Relaxed structures: Ia-3 Gd2O3(110) on F-43m GaSb(110)

2 cells of Gd2O3(110) on 6 of GaSb(110), with [001] along [1-1-1]; the film is strained by −1.2% and −1.2% in the plane and +1.1% along its normal. The learned potential PET-MAD placed the film on the substrate, for up to three pairs of terminations. DFT then relaxed up to 6 Å on each side of the interface, with the rest of the substrate held and the rest of the film rigid, and the same atoms of each slab alone.

The strained slab of Ia-3 Gd2O3(110) alone (80 Gd and 120 O atoms), relaxed in r2SCAN+rVV10:
200
Lattice="8.6404 6.1097 0 -8.6404 12.2194 0 0 0 30.72" pbc="T T F"
O 2.205 2.316 6.552
O 4.41 8.709 6.618
O 2.205 11.481 6.552
O -4.231 11.764 6.618
Gd 4.176 6.505 6.715
Gd -4.465 9.56 6.715
O 4.595 4.323 6.839
O -0.361 5.024 6.777
O -4.045 7.378 6.84
O -0.361 14.188 6.777
Gd 2.177 9.317 6.918
Gd -6.463 12.372 6.919
Gd -2.125 6.252 6.965
Gd -2.125 15.417 6.965
O -0.016 0.607 7.129
Gd 0.18 2.922 7.116
O -0.016 9.772 7.129
Gd 0.18 12.086 7.116
O 2.188 6.988 7.22
O -6.453 10.043 7.22
Gd 3.385 3.044 8.308
Gd 3.385 12.208 8.308
O -3.094 5.218 8.587
Gd 0.806 5.997 8.643
O 5.191 6.747 8.6
O -1.098 7.241 8.56
O -3.45 9.802 8.6
O -3.094 14.383 8.587
Gd 0.806 15.161 8.643
O -1.098 16.405 8.56
Gd 5.133 9.094 8.704
Gd -3.507 12.148 8.704
O 1.323 3.806 8.848
O 1.323 12.97 8.848
O -1.298 2.617 8.855
O 2.957 9.966 8.869
O -1.299 11.782 8.855
O -5.683 13.021 8.87
Gd 7.449 6.426 8.972
Gd -1.191 9.481 8.971
O 2.139 6.887 10.313
O -6.501 9.942 10.313
O 4.042 3.937 10.388
Gd -2.326 6.4 10.42
O -4.599 6.992 10.388
Gd -2.326 15.564 10.42
O 0.305 0.896 10.569
O 0.305 10.061 10.569
Gd -0.002 3.162 10.651
O -0.317 5.419 10.712
Gd 4.299 6.21 10.653
Gd -4.341 9.265 10.653
Gd -0.002 12.327 10.651
O -0.317 14.583 10.712
O 4.566 8.496 10.861
Gd 2.299 9.082 10.881
O -4.074 11.55 10.861
Gd -6.342 12.137 10.881
O 6.469 5.511 10.969
O -2.171 8.566 10.969
Gd 1.209 6.02 12.31
Gd 1.209 15.184 12.31
O -1.364 2.485 12.39
O -2.969 5.557 12.407
O -1.364 11.65 12.39
O -2.969 14.721 12.407
O 1.277 3.69 12.475
O 1.277 12.854 12.475
Gd 3.506 3.355 12.556
Gd 7.819 6.401 12.553
Gd -0.822 9.456 12.553
O 3.083 10.306 12.637
Gd 3.506 12.519 12.556
O -5.558 13.361 12.637
O 3.432 5.684 12.703
O 1.074 8.219 12.718
O -5.209 8.739 12.703
O -7.567 11.274 12.718
Gd 5.246 9.463 12.801
Gd -3.395 12.518 12.801
O 6.556 5.412 14.149
O -2.084 8.467 14.149
Gd -0.145 3.357 14.225
O 0.06 5.692 14.239
Gd -0.145 12.521 14.225
O 0.06 14.857 14.239
O 4.174 8.225 14.386
O -4.466 11.28 14.386
Gd -2.172 6.215 14.469
Gd 2.147 9.271 14.47
Gd -6.494 12.325 14.47
Gd -2.172 15.38 14.469
O 0.122 1.151 14.555
O 0.122 10.316 14.555
O 4.237 3.682 14.7
Gd 4.443 6.018 14.714
O -4.403 6.737 14.7
Gd -4.198 9.073 14.714
O -2.259 3.965 14.79
O -2.259 13.129 14.79
Gd 7.688 6.022 16.138
Gd -0.952 9.077 16.138
O 0.866 3.692 16.237
O 3.224 10.321 16.221
O 0.866 12.857 16.237
O -5.416 13.376 16.221
O 1.215 8.233 16.302
O -7.425 11.288 16.302
Gd 0.79 6.021 16.383
Gd 5.119 9.087 16.386
Gd -3.522 12.142 16.386
Gd 0.79 15.186 16.383
O 3.02 5.686 16.465
O -1.375 6.873 16.532
O 5.66 6.891 16.548
O -5.62 8.741 16.465
O -2.98 9.946 16.548
O -1.375 16.038 16.532
Gd 3.089 3.358 16.63
Gd 3.089 12.523 16.63
O -2.162 3.837 17.977
O -2.162 13.002 17.977
O -0.26 0.879 18.072
Gd 2.003 9.457 18.056
O -0.26 10.043 18.072
Gd -6.637 12.512 18.056
O 4.617 3.957 18.211
O -4.023 7.012 18.211
Gd -0.011 3.16 18.299
Gd 4.308 6.217 18.3
Gd -4.332 9.272 18.3
Gd -0.011 12.325 18.299
O 3.999 8.478 18.39
O -4.641 11.533 18.39
O 0.236 5.442 18.525
Gd -2.028 6.028 18.541
O 0.237 14.607 18.525
Gd -2.028 15.192 18.541
O 2.14 2.484 18.621
O 2.14 11.649 18.621
Gd 5.546 9.089 19.922
Gd -3.094 12.144 19.922
O 2.943 5.54 19.986
O -5.698 8.595 19.986
O 1.347 8.577 20.006
O -7.294 11.632 20.006
O 5.619 6.738 20.074
O -3.021 9.793 20.074
Gd 3.517 3.339 20.159
Gd 7.825 6.413 20.152
O -1.232 7.271 20.25
Gd -0.816 9.468 20.152
Gd 3.517 12.504 20.159
O -1.232 16.436 20.25
O -0.876 2.649 20.346
O -3.235 5.176 20.323
O -0.876 11.813 20.346
O -3.235 14.341 20.323
Gd 0.913 6.416 20.377
Gd 0.913 15.581 20.377
O 2.246 2.316 21.742
O 4.327 8.708 21.747
O 2.246 11.48 21.742
O -4.313 11.763 21.747
Gd 4.167 6.374 21.79
Gd -4.473 9.428 21.79
O -0.159 5.181 21.987
O -0.159 14.345 21.987
O 4.421 4.198 22.106
Gd -2.207 6.245 22.143
O -4.22 7.253 22.106
Gd 2.135 9.244 22.078
Gd -6.505 12.299 22.078
Gd -2.207 15.41 22.143
O -0.084 0.618 22.268
O -0.084 9.782 22.268
Gd 0.116 2.973 22.396
O 2.06 6.984 22.394
O -6.58 10.039 22.394
Gd 0.116 12.137 22.396
Gd 3.336 2.829 23.597
O -3.219 5.07 23.624
Gd 3.336 11.994 23.597
O -3.219 14.234 23.624
O 5.227 6.735 23.684
O -3.414 9.79 23.684
Gd 0.775 5.989 23.759
O -0.967 7.308 23.811
Gd 5.08 9.068 23.772
Gd -3.56 12.123 23.772
Gd 0.775 15.154 23.759
O -0.967 16.472 23.811
O -1.352 2.503 23.935
O -1.352 11.667 23.935
O 1.517 3.998 24.007
Gd 7.277 6.422 23.976
Gd -1.364 9.477 23.976
O 2.976 9.838 24.023
O -5.665 12.893 24.023
O 1.517 13.162 24.007

The interface (66 Ga, 80 Gd, 120 O and 66 Sb atoms), relaxed in r2SCAN+rVV10:
332
Lattice="8.6404 6.1097 0 -8.6404 12.2194 0 0 0 56" pbc="T T F"
Sb 2.155 1.736 7.061
Sb -2.165 7.846 7.061
Sb 2.155 7.846 7.061
Sb 6.475 7.846 7.061
Sb -2.166 13.956 7.061
Sb 2.155 13.956 7.061
Ga -0.007 0.458 7.841
Ga -4.328 6.568 7.841
Ga -0.007 6.568 7.841
Ga 4.313 6.568 7.841
Ga -4.328 12.678 7.841
Ga -0.007 12.678 7.841
Ga 2.165 3.026 9.399
Ga -2.156 9.136 9.399
Ga 2.165 9.136 9.399
Ga 6.485 9.136 9.399
Ga -2.155 15.246 9.399
Ga 2.165 15.246 9.399
Sb 0.003 4.568 9.527
Sb 4.323 4.568 9.527
Sb -4.317 10.677 9.527
Sb 0.003 10.677 9.527
Sb 4.323 10.677 9.527
Sb 0.003 16.787 9.527
Sb 2.163 1.552 11.634
Sb -2.157 7.662 11.634
Sb 2.163 7.662 11.634
Sb 6.483 7.662 11.634
Sb -2.157 13.772 11.634
Sb 2.163 13.772 11.634
Ga 0.003 0.015 11.67
Ga -4.317 6.124 11.67
Ga 0.003 6.124 11.67
Ga 4.323 6.124 11.67
Ga -4.317 12.234 11.67
Ga 0.003 12.234 11.67
Ga -2.16 3.055 13.816
Ga 2.16 3.055 13.816
Sb 0 4.582 13.816
Sb 4.32 4.582 13.816
Ga -6.48 9.165 13.816
Ga -2.16 9.165 13.816
Ga 2.16 9.165 13.816
Sb -4.32 10.692 13.816
Sb 0 10.692 13.816
Sb 4.32 10.692 13.816
Ga -2.16 15.274 13.816
Sb 0 16.802 13.816
Ga 0 0 15.976
Sb 2.16 1.527 15.976
Ga -4.32 6.11 15.976
Ga 0 6.11 15.976
Ga 4.32 6.11 15.976
Sb -2.16 7.637 15.976
Sb 2.16 7.637 15.976
Sb 6.48 7.637 15.976
Ga -4.32 12.219 15.976
Ga 0 12.219 15.976
Sb -2.16 13.747 15.976
Sb 2.16 13.747 15.976
Ga -2.16 3.055 18.136
Ga 2.16 3.055 18.136
Sb 0 4.582 18.136
Sb 4.32 4.582 18.136
Ga -6.48 9.165 18.136
Ga -2.16 9.165 18.136
Ga 2.16 9.165 18.136
Sb -4.32 10.692 18.136
Sb 0 10.692 18.136
Sb 4.32 10.692 18.136
Ga -2.16 15.274 18.136
Sb 0 16.802 18.136
Ga 0 0 20.296
Sb 2.16 1.527 20.296
Ga -4.32 6.11 20.296
Ga 0 6.11 20.296
Ga 4.32 6.11 20.296
Sb -2.16 7.637 20.296
Sb 2.16 7.637 20.296
Sb 6.48 7.637 20.296
Ga -4.32 12.219 20.296
Ga 0 12.219 20.296
Sb -2.16 13.747 20.296
Sb 2.16 13.747 20.296
Ga -2.16 3.055 22.456
Ga 2.16 3.055 22.456
Sb 0 4.582 22.456
Sb 4.32 4.582 22.456
Ga -6.48 9.165 22.456
Ga -2.16 9.165 22.456
Ga 2.16 9.165 22.456
Sb -4.32 10.692 22.456
Sb 0 10.692 22.456
Sb 4.32 10.692 22.456
Ga -2.16 15.274 22.456
Sb 0 16.802 22.456
Ga -0.021 0.049 24.564
Sb 2.137 1.579 24.627
Ga 4.331 6.139 24.587
Sb -2.145 7.601 24.579
Sb 2.134 7.61 24.607
Sb 6.474 7.691 24.649
Ga 0.007 12.191 24.647
Ga 4.319 12.188 24.641
Ga -4.346 12.251 24.588
Sb -2.155 13.726 24.579
Sb 2.157 13.719 24.58
Ga -0.012 6.045 24.712
Sb 4.334 4.535 26.713
Ga -2.103 9.189 26.661
Sb -4.324 10.612 26.664
Ga 2.13 15.234 26.721
Sb -0.02 16.771 26.667
Ga 2.043 3.168 26.76
Ga 2.095 9.122 26.765
Sb 4.296 10.624 26.819
Ga -2.129 15.185 26.764
Ga -2.111 3.051 26.879
Sb 0.018 10.745 26.884
Sb -0.068 4.721 27.066
Ga 0.023 0.419 28.342
Ga -4.289 12.585 28.341
Ga 4.339 6.525 28.382
Ga -4.402 6.585 28.439
Sb 2.225 1.722 28.967
Sb -2.248 7.977 28.967
Sb -2.148 13.877 29.034
Sb 2.105 14.047 29.038
Sb 2.08 7.765 29.07
Ga 0.129 12.275 29.106
Sb 6.508 7.778 29.211
Ga -0.181 6.342 29.422
O 0.358 11.501 30.795
O -0.448 5.886 31.23
Gd -5.02 9.385 31.598
O 3.754 4.125 31.729
Gd 3.759 6.354 31.652
O -0.502 15.079 31.698
O 0.887 2.616 31.785
O -4.96 7.059 31.801
Gd 1.632 9.763 31.768
Gd -2.659 15.912 31.783
Gd -2.776 6.792 31.852
O -5.231 11.554 31.896
Gd -7.045 12.8 31.914
Gd -1.011 3.663 32.013
O 5.826 6.021 31.994
O -3.024 4.667 32.084
O 3.35 8.484 32.144
Gd -1.015 12.928 32.061
O -3.034 9.078 32.19
O -3.007 13.819 32.214
O 0.328 8.828 33.195
Gd 2.294 3.638 33.288
O 2.499 5.987 33.432
O -8.319 11.83 33.358
O -6.143 9.103 33.481
Gd 2.386 12.902 33.516
Gd 0.314 6.566 33.578
O 6.588 8.561 33.602
Gd 4.585 9.609 33.617
O 2.424 10.677 33.629
O -1.988 11.595 33.623
Gd -4.055 12.552 33.606
O -6.094 13.628 33.733
Gd 0.232 15.689 33.675
O 0.089 4.357 33.866
Gd 6.851 6.355 33.934
O -1.893 7.035 33.895
Gd -1.78 9.411 33.933
O 0.219 13.362 33.91
O -1.963 16.242 33.931
Gd 1.485 9.409 35.321
O 3.269 3.977 35.407
O -2.986 4.523 35.45
Gd -7.163 12.454 35.375
O 3.348 13.158 35.444
O -2.978 13.666 35.443
O 3.611 8.568 35.517
O -4.996 11.601 35.547
Gd -1.089 3.321 35.567
Gd 3.213 6.325 35.574
Gd -5.4 9.428 35.618
Gd -1.098 12.456 35.591
O 5.425 6.016 35.682
O 0.999 7.204 35.654
O -3.181 9.053 35.688
O -0.553 1.13 35.753
Gd -3.064 6.72 35.84
O -0.534 10.262 35.77
Gd -3.138 15.878 35.818
O 1.053 16.381 35.762
O 0.272 4.156 37.18
O 0.272 13.321 37.18
Gd 4.443 9.789 37.257
O 2.172 10.374 37.27
Gd -4.197 12.844 37.257
O -6.468 13.429 37.27
O -1.586 7.34 37.417
O -1.586 16.504 37.417
Gd 2.424 3.488 37.5
Gd 6.744 6.545 37.501
Gd -1.896 9.6 37.501
Gd 2.424 12.653 37.5
O 6.434 8.802 37.586
O -2.207 11.857 37.586
O 2.675 5.766 37.731
Gd 0.405 6.351 37.745
O -5.965 8.821 37.731
Gd 0.405 15.515 37.745
O -4.066 5.875 37.821
O -4.066 15.039 37.821
Gd -0.681 3.292 39.169
Gd -0.681 12.457 39.169
O -0.608 0.968 39.333
O 5.394 5.879 39.252
O -3.246 8.934 39.252
O 3.79 8.948 39.268
O -0.608 10.132 39.333
O -4.851 12.003 39.268
Gd -2.714 6.736 39.417
Gd 1.619 9.796 39.414
Gd -7.021 12.851 39.414
Gd -2.714 15.901 39.417
O 1.192 7.581 39.496
O -7.449 10.636 39.496
O 1.538 2.956 39.563
O -0.824 5.494 39.58
O 1.538 12.121 39.563
O -0.824 14.659 39.58
Gd 3.364 6.74 39.661
Gd -5.277 9.795 39.661
O -3.978 5.741 41.008
O -3.978 14.906 41.008
O -1.823 2.962 41.103
Gd 6.616 6.742 41.087
Gd -2.024 9.797 41.087
O -1.823 12.126 41.103
O 2.29 5.499 41.242
O 2.29 14.664 41.242
Gd 0.262 6.544 41.331
Gd 4.584 9.597 41.331
Gd -4.056 12.652 41.331
Gd 0.262 15.708 41.331
O -1.766 7.589 41.421
O -1.766 16.753 41.421
Gd 2.552 3.29 41.572
O 2.35 10.124 41.556
Gd 2.552 12.454 41.572
O -6.291 13.179 41.556
O 4.504 7.344 41.653
O -4.136 10.399 41.653
Gd -2.839 6.345 43
Gd -2.839 15.51 43
O 7.631 7.075 43.098
O 1.351 7.593 43.081
O -1.01 10.13 43.098
O -7.29 10.648 43.081
Gd -1.092 3.292 43.246
O -0.665 5.505 43.165
Gd 3.239 6.351 43.244
Gd -5.402 9.405 43.244
Gd -1.092 12.456 43.246
O -0.665 14.669 43.165
O 1.135 2.953 43.328
O 1.135 12.117 43.328
O 3.773 4.151 43.408
O -4.868 7.206 43.408
O 5.377 10.247 43.394
O -3.264 13.302 43.394
Gd 1.21 9.797 43.492
Gd -7.431 12.852 43.492
O 4.585 7.227 44.781
O -4.055 10.282 44.781
Gd 0.123 6.74 44.872
O -2.135 7.336 44.868
Gd 0.123 15.905 44.872
O -2.135 16.5 44.868
O 2.748 10.393 45.046
O -5.893 13.448 45.046
Gd 2.417 3.483 45.103
Gd 6.753 6.54 45.095
Gd -1.888 9.595 45.095
Gd 2.417 12.647 45.103
O 2.1 5.741 45.177
O 2.1 14.906 45.177
Gd 4.73 9.387 45.326
Gd -3.91 12.441 45.326
O -1.657 2.69 45.369
O 0.272 8.941 45.444
O -1.657 11.854 45.369
O -8.368 11.996 45.444
O -0.572 5.836 46.815
Gd 3.603 6.319 46.757
Gd -5.038 9.374 46.757
O -0.572 15.001 46.815
O 1.067 2.824 46.859
O 3.721 4.027 46.861
O -4.92 7.082 46.861
O 1.067 11.988 46.859
Gd -2.724 6.715 47.001
Gd -2.724 15.88 47.001
O -3.123 4.49 47.116
O 5.847 5.995 47.099
O -2.794 9.05 47.099
Gd 1.624 9.814 47.087
Gd -7.016 12.869 47.087
O -3.123 13.654 47.116
O 3.509 8.545 47.16
O -5.131 11.6 47.16
Gd -0.978 3.606 47.392
Gd -0.978 12.77 47.392
O 2.398 5.997 48.532
O 0.284 8.802 48.498
O -6.243 9.052 48.532
O -8.356 11.857 48.498
Gd 2.207 3.724 48.559
Gd 2.207 12.889 48.559
Gd 0.232 6.483 48.735
Gd 4.551 9.561 48.709
Gd -4.09 12.616 48.709
Gd 0.232 15.648 48.735
O 6.437 8.411 48.839
O -2.203 11.466 48.839
Gd 6.93 6.248 48.919
Gd -1.71 9.303 48.919
O 2.825 10.81 48.884
O -5.815 13.865 48.884
O -1.959 7.139 49.039
O -1.959 16.304 49.039
O 0.201 4.337 49.105
O 0.201 13.501 49.105

The strained slab of Ia-3 Gd2O3(110) alone (80 Gd and 120 O atoms), relaxed in r2SCAN+rVV10:
200
Lattice="8.6404 6.1097 0 -8.6404 12.2194 0 0 0 30.72" pbc="T T F"
O 0.917 2.689 6.57
O 3.741 4.147 6.63
O -0.538 5.995 6.56
Gd 3.723 6.36 6.567
O -4.899 7.202 6.63
Gd -4.917 9.415 6.567
O 0.917 11.853 6.57
O -0.538 15.159 6.56
Gd -2.67 6.781 6.788
O 3.371 8.544 6.787
Gd 1.59 9.822 6.824
O -5.269 11.599 6.787
Gd -7.05 12.877 6.824
Gd -2.67 15.946 6.788
O 5.787 6.082 6.904
O -2.854 9.136 6.904
Gd -0.936 3.821 7
O -3.038 4.661 6.975
Gd -0.936 12.985 7
O -3.038 13.825 6.975
Gd 2.298 3.686 8.223
O 0.313 8.853 8.246
O -8.327 11.908 8.246
Gd 2.298 12.85 8.223
O 2.518 6.058 8.358
O -6.123 9.113 8.358
O 6.63 8.593 8.521
Gd 4.594 9.575 8.488
O -2.01 11.648 8.521
Gd -4.047 12.629 8.488
Gd 0.265 6.586 8.56
O 2.524 10.626 8.625
O -6.116 13.681 8.625
Gd 0.265 15.75 8.56
O 0.16 4.34 8.879
Gd 6.846 6.405 8.858
O -1.961 7.104 8.854
Gd -1.795 9.46 8.858
O 0.16 13.504 8.879
O -1.961 16.269 8.854
O 3.269 3.995 10.32
O -3.011 4.537 10.339
Gd 1.477 9.426 10.287
Gd -7.164 12.481 10.287
O 3.269 13.16 10.32
O -3.011 13.702 10.339
O 3.628 8.567 10.43
O -5.013 11.622 10.43
Gd -1.115 3.332 10.509
Gd 3.203 6.355 10.517
Gd -5.437 9.41 10.517
Gd -1.115 12.496 10.509
O 5.422 6.033 10.596
O -3.218 9.088 10.596
O -0.565 1.135 10.682
O 1.026 7.246 10.658
O -0.565 10.299 10.682
O 1.026 16.41 10.658
Gd -3.147 6.739 10.751
Gd -3.147 15.903 10.751
O 0.251 4.173 12.098
O 0.251 13.338 12.098
Gd 4.422 9.806 12.175
O 2.151 10.391 12.188
Gd -4.218 12.86 12.175
O -6.489 13.446 12.188
O -1.607 7.356 12.335
O -1.607 16.521 12.335
Gd 2.403 3.505 12.418
Gd 6.723 6.561 12.419
Gd -1.917 9.616 12.419
Gd 2.403 12.669 12.418
O 6.413 8.819 12.504
O -2.228 11.874 12.504
O 2.655 5.782 12.649
O -5.986 8.837 12.649
O -4.087 5.891 12.739
Gd 0.384 6.367 12.663
O -4.087 15.056 12.739
Gd 0.384 15.532 12.663
Gd -0.702 3.309 14.087
Gd -0.702 12.473 14.087
O 5.373 5.895 14.17
O -3.267 8.95 14.17
O 3.769 8.964 14.186
O -4.872 12.019 14.186
O -0.629 0.984 14.252
Gd -2.735 6.753 14.335
Gd 1.598 9.812 14.332
O -0.629 10.149 14.252
Gd -7.042 12.867 14.332
Gd -2.735 15.917 14.335
O 1.171 7.598 14.414
O -7.47 10.653 14.414
O 1.517 2.973 14.481
O -0.845 5.511 14.498
O 1.517 12.137 14.481
O -0.845 14.675 14.498
Gd 3.343 6.757 14.579
Gd -5.298 9.812 14.579
O -3.999 5.758 15.927
O -3.999 14.922 15.927
O -1.844 2.978 16.021
Gd 6.595 6.759 16.005
Gd -2.045 9.814 16.005
O -1.844 12.143 16.021
O 2.269 5.516 16.161
Gd 0.241 6.561 16.249
Gd 4.563 9.613 16.249
Gd -4.077 12.668 16.249
O 2.269 14.68 16.161
Gd 0.241 15.725 16.249
O -1.788 7.605 16.339
O -1.787 16.77 16.339
Gd 2.531 3.307 16.491
O 2.329 10.141 16.474
Gd 2.531 12.471 16.491
O -6.311 13.196 16.474
O 4.483 7.361 16.571
O -4.157 10.416 16.571
Gd -2.86 6.362 17.918
Gd -2.86 15.527 17.918
O 7.61 7.092 18.016
O 1.33 7.61 17.999
O -1.031 10.147 18.016
O -7.311 10.665 17.999
O -0.686 5.521 18.083
O -0.686 14.686 18.083
O 1.115 2.97 18.246
Gd -1.113 3.308 18.165
Gd 3.218 6.367 18.162
Gd -5.422 9.422 18.162
O 1.115 12.134 18.246
Gd -1.113 12.473 18.165
O 3.752 4.168 18.326
O -4.889 7.223 18.326
O 5.356 10.264 18.312
O -3.285 13.319 18.312
Gd 1.189 9.813 18.41
Gd -7.452 12.868 18.41
O 4.564 7.243 19.699
O -4.076 10.298 19.699
Gd 0.102 6.757 19.79
O -2.156 7.352 19.786
Gd 0.102 15.921 19.79
O -2.156 16.517 19.786
Gd 2.396 3.499 20.021
Gd 6.732 6.557 20.013
Gd -1.909 9.612 20.013
O 2.727 10.41 19.964
Gd 2.396 12.664 20.021
O -5.914 13.464 19.964
O 2.079 5.758 20.095
O 2.079 14.922 20.095
Gd 4.709 9.403 20.245
Gd -3.931 12.458 20.245
O -1.678 2.706 20.287
O -1.678 11.871 20.287
O 0.251 8.958 20.362
O -8.389 12.013 20.362
O -0.594 5.852 21.733
Gd 3.582 6.335 21.675
Gd -5.059 9.39 21.675
O -0.593 15.017 21.733
O 1.047 2.84 21.777
O 3.7 4.044 21.779
O -4.941 7.098 21.779
O 1.046 12.005 21.777
Gd -2.745 6.732 21.919
Gd -2.745 15.896 21.919
O -3.144 4.506 22.034
O 5.826 6.012 22.017
O -2.815 9.067 22.017
Gd 1.603 9.831 22.005
Gd -7.037 12.885 22.005
O -3.144 13.671 22.034
O 3.488 8.562 22.078
O -5.152 11.617 22.078
Gd -0.999 3.622 22.31
Gd -0.999 12.787 22.31
O 0.263 8.819 23.416
O -8.377 11.874 23.416
Gd 2.186 3.741 23.477
O 2.377 6.014 23.45
O -6.264 9.069 23.45
Gd 2.186 12.905 23.477
Gd 4.53 9.578 23.627
Gd -4.111 12.633 23.627
Gd 0.211 6.5 23.653
Gd 0.211 15.664 23.653
Gd 6.909 6.265 23.837
O 6.416 8.428 23.757
Gd -1.732 9.319 23.837
O 2.804 10.827 23.802
O -2.224 11.483 23.757
O -5.836 13.882 23.802
O 0.18 4.353 24.023
O -1.98 7.156 23.957
O 0.18 13.518 24.023
O -1.98 16.321 23.957
